Relaxed structures: Pmmn Cu3Sn(001) on Pm-3m SrMg(100)

3 cells of Cu3Sn(001) on 4 of SrMg(100), with [100] along [010]; the film is strained by +2.1% and −2.4% in the plane and +0.4% along its normal. The learned potential PET-MAD placed the film on the substrate, for up to three pairs of terminations. DFT then relaxed up to 6 Å on each side of the interface, with the rest of the substrate held and the rest of the film rigid, and the same atoms of each slab alone.

The interface (54 Cu, 12 Mg, 18 Sn and 12 Sr atoms), relaxed in r2SCAN+rVV10:
96
Lattice="4.1791 0 0 0 16.7163 0 0 0 38.4" pbc="T T F"
Sr 4.177 0.006 6.943
Sr 4.177 4.185 6.943
Sr 4.177 8.364 6.943
Sr 4.177 12.543 6.943
Mg 2.089 2.093 9.012
Mg 2.089 6.272 9.012
Mg 2.089 10.451 9.012
Mg 2.089 14.63 9.012
Sr 4.176 0 11.072
Sr 4.176 4.179 11.072
Sr 4.176 8.358 11.072
Sr 4.176 12.537 11.072
Mg 2.088 6.434 13.117
Mg 2.088 1.892 13.223
Mg 2.088 10.295 13.219
Mg 2.088 14.814 13.3
Sr 0 4.214 14.803
Sr 0 12.512 15.027
Sr 4.179 8.3 15.354
Sr 0 0.05 15.498
Mg 2.091 2.611 16.953
Mg 2.091 5.682 17.118
Mg 2.09 14.49 17.211
Mg 2.09 10.56 17.259
Sn 0.002 12.623 18.496
Sn 0.002 1.533 18.634
Sn 0.002 7.194 18.572
Cu 0.003 4.426 18.876
Cu 0.002 15.321 18.921
Cu 0.002 9.953 18.996
Cu 2.091 16.622 19.295
Cu 2.092 3.188 19.515
Cu 2.092 8.633 19.493
Cu 2.092 5.799 19.686
Cu 2.092 11.346 19.723
Cu 2.092 13.979 19.731
Cu 0.003 0.165 20.933
Cu 0.003 2.915 20.975
Cu 0.003 8.428 21.024
Cu 0.003 5.801 21.057
Cu 0.002 11.414 21.099
Cu 0.002 13.998 21.108
Cu 2.092 1.515 21.443
Cu 2.092 7.17 21.767
Cu 2.092 12.693 21.895
Sn 2.092 15.527 21.935
Sn 2.092 4.319 21.974
Sn 2.092 9.892 21.958
Sn 0.003 1.547 23.362
Sn 0.003 7.117 23.46
Sn 0.003 12.698 23.507
Cu 0.003 4.32 23.707
Cu 0.003 9.905 23.721
Cu 0.003 15.497 23.709
Cu 2.093 0.13 24.355
Cu 2.092 2.968 24.352
Cu 2.093 5.702 24.355
Cu 2.092 8.54 24.352
Cu 2.093 11.274 24.355
Cu 2.092 14.113 24.352
Cu 0.003 0.183 25.846
Cu 0.003 2.915 25.845
Cu 0.003 5.755 25.846
Cu 0.003 8.487 25.845
Cu 0.003 11.327 25.846
Cu 0.003 14.059 25.845
Cu 2.092 1.549 26.526
Cu 2.092 7.121 26.526
Cu 2.092 12.693 26.526
Sn 2.092 4.335 26.72
Sn 2.092 9.907 26.72
Sn 2.092 15.479 26.72
Sn 0.004 1.548 28.236
Sn 0.004 7.12 28.236
Sn 0.004 12.692 28.236
Cu 0.002 4.335 28.481
Cu 0.002 9.907 28.481
Cu 0.002 15.479 28.481
Cu 2.093 0.086 29.095
Cu 2.092 3.008 29.093
Cu 2.093 5.659 29.095
Cu 2.092 8.58 29.093
Cu 2.093 11.231 29.095
Cu 2.092 14.152 29.093
Cu 0.003 0.188 30.616
Cu 0.003 2.907 30.613
Cu 0.003 5.761 30.616
Cu 0.003 8.479 30.613
Cu 0.003 11.333 30.616
Cu 0.003 14.051 30.613
Cu 2.092 1.547 31.115
Cu 2.092 7.119 31.115
Cu 2.092 12.691 31.115
Sn 2.09 4.335 31.546
Sn 2.09 9.907 31.546
Sn 2.09 15.479 31.546

The strained slab of Pmmn Cu3Sn(001) alone (54 Cu and 18 Sn atoms), relaxed in r2SCAN+rVV10:
72
Lattice="4.1791 0 0 0 16.7163 0 0 0 25.92" pbc="T T F"
Sn 0.005 1.555 6.374
Sn 0.005 7.128 6.374
Sn 0.005 12.7 6.374
Cu 0.005 4.341 6.936
Cu 0.005 9.913 6.936
Cu 0.005 15.485 6.936
Cu 2.094 0.169 7.435
Cu 2.094 2.941 7.435
Cu 2.094 5.741 7.435
Cu 2.094 8.513 7.435
Cu 2.094 11.313 7.435
Cu 2.094 14.085 7.435
Cu 0.005 0.26 8.902
Cu 0.005 2.849 8.903
Cu 0.005 5.832 8.902
Cu 0.005 8.422 8.903
Cu 0.005 11.405 8.902
Cu 0.005 13.994 8.903
Cu 2.094 1.555 9.592
Cu 2.094 7.127 9.592
Cu 2.094 12.699 9.592
Sn 2.095 4.341 9.776
Sn 2.095 9.913 9.776
Sn 2.095 15.485 9.776
Sn 0.005 1.553 11.32
Sn 0.005 7.125 11.32
Sn 0.005 12.697 11.32
Cu 0.005 4.34 11.531
Cu 0.005 9.912 11.531
Cu 0.005 15.484 11.531
Cu 2.095 0.134 12.199
Cu 2.094 2.973 12.196
Cu 2.095 5.706 12.199
Cu 2.094 8.545 12.196
Cu 2.095 11.278 12.199
Cu 2.094 14.117 12.196
Cu 0.005 0.187 13.69
Cu 0.005 2.92 13.689
Cu 0.005 5.759 13.69
Cu 0.005 8.492 13.689
Cu 0.005 11.331 13.69
Cu 0.005 14.064 13.689
Cu 2.094 1.554 14.371
Cu 2.094 7.126 14.371
Cu 2.094 12.698 14.371
Sn 2.094 4.34 14.564
Sn 2.094 9.912 14.564
Sn 2.094 15.484 14.564
Sn 0.006 1.552 16.08
Sn 0.006 7.124 16.08
Sn 0.006 12.696 16.08
Cu 0.004 4.34 16.325
Cu 0.004 9.912 16.325
Cu 0.004 15.484 16.325
Cu 2.095 0.091 16.939
Cu 2.094 3.012 16.938
Cu 2.095 5.663 16.939
Cu 2.094 8.585 16.938
Cu 2.095 11.235 16.939
Cu 2.094 14.157 16.938
Cu 0.004 0.193 18.46
Cu 0.005 2.911 18.457
Cu 0.004 5.765 18.46
Cu 0.005 8.483 18.457
Cu 0.004 11.337 18.46
Cu 0.005 14.055 18.457
Cu 2.094 1.551 18.959
Cu 2.094 7.123 18.959
Cu 2.094 12.696 18.959
Sn 2.092 4.34 19.39
Sn 2.092 9.912 19.39
Sn 2.092 15.484 19.39

The interface (54 Cu, 12 Mg, 18 Sn and 12 Sr atoms), relaxed in r2SCAN+rVV10:
96
Lattice="4.1791 0 0 0 16.7163 0 0 0 38.4" pbc="T T F"
Mg 2.089 2.089 6.571
Mg 2.089 6.268 6.571
Mg 2.089 10.447 6.571
Mg 2.089 14.626 6.571
Sr 0 0 8.615
Sr 0 4.179 8.615
Sr 0 8.358 8.615
Sr 0 12.537 8.615
Mg 2.093 2.092 10.705
Mg 2.093 6.272 10.705
Mg 2.093 10.451 10.705
Mg 2.093 14.63 10.705
Sr 0.005 4.139 12.631
Sr 0.005 8.393 12.617
Sr 0.005 12.589 12.902
Sr 0.005 16.674 12.92
Mg 2.095 6.265 14.405
Mg 2.095 10.358 14.712
Mg 2.095 2.186 14.769
Mg 2.095 14.621 15.219
Sr 0.006 4.446 16.707
Sr 0.006 8.11 16.671
Sr 0.006 0.317 17.149
Sr 0.006 12.192 17.117
Sn 2.096 14.578 18.773
Sn 2.096 3.177 18.866
Sn 2.096 9.205 18.907
Cu 2.096 6.178 19.116
Cu 2.096 11.888 19.548
Cu 2.096 0.532 19.588
Cu 0.007 4.855 19.805
Cu 0.007 7.479 19.77
Cu 0.006 1.993 19.944
Cu 0.006 10.472 19.909
Cu 0.007 13.281 20.032
Cu 0.007 15.83 20.037
Cu 2.096 7.628 21.249
Cu 2.096 4.769 21.264
Cu 2.096 2.186 21.424
Cu 2.096 10.244 21.413
Cu 2.096 13.305 21.511
Cu 2.096 15.785 21.511
Cu 0.007 3.489 22.046
Cu 0.007 8.919 21.974
Sn 0.007 0.655 22.259
Sn 0.007 6.207 22.253
Sn 0.007 11.738 22.27
Cu 0.007 14.55 22.265
Sn 2.096 3.435 23.786
Sn 2.096 8.96 23.765
Sn 2.096 14.555 23.888
Cu 2.096 0.643 24.047
Cu 2.096 11.75 24.05
Cu 2.096 6.201 24.068
Cu 0.007 1.992 24.692
Cu 0.006 4.831 24.689
Cu 0.007 7.564 24.692
Cu 0.006 10.403 24.689
Cu 0.007 13.137 24.692
Cu 0.006 15.975 24.689
Cu 2.096 2.045 26.183
Cu 2.096 4.778 26.182
Cu 2.096 7.618 26.183
Cu 2.096 10.35 26.182
Cu 2.096 13.19 26.183
Cu 2.096 15.922 26.182
Cu 0.007 3.412 26.864
Cu 0.007 8.984 26.864
Cu 0.007 14.556 26.864
Sn 0.006 0.626 27.057
Sn 0.006 6.198 27.057
Sn 0.006 11.77 27.057
Sn 2.098 3.41 28.573
Sn 2.098 8.983 28.573
Sn 2.098 14.555 28.573
Cu 2.095 0.626 28.818
Cu 2.095 6.198 28.818
Cu 2.095 11.77 28.818
Cu 0.007 1.949 29.432
Cu 0.006 4.871 29.431
Cu 0.007 7.521 29.432
Cu 0.006 10.443 29.431
Cu 0.007 13.094 29.432
Cu 0.006 16.015 29.431
Cu 2.096 2.051 30.953
Cu 2.096 4.769 30.95
Cu 2.096 7.623 30.953
Cu 2.096 10.342 30.95
Cu 2.096 13.196 30.953
Cu 2.096 15.914 30.95
Cu 0.006 3.41 31.452
Cu 0.006 8.982 31.452
Cu 0.006 14.554 31.452
Sn 0.005 0.626 31.883
Sn 0.005 6.198 31.883
Sn 0.005 11.77 31.883
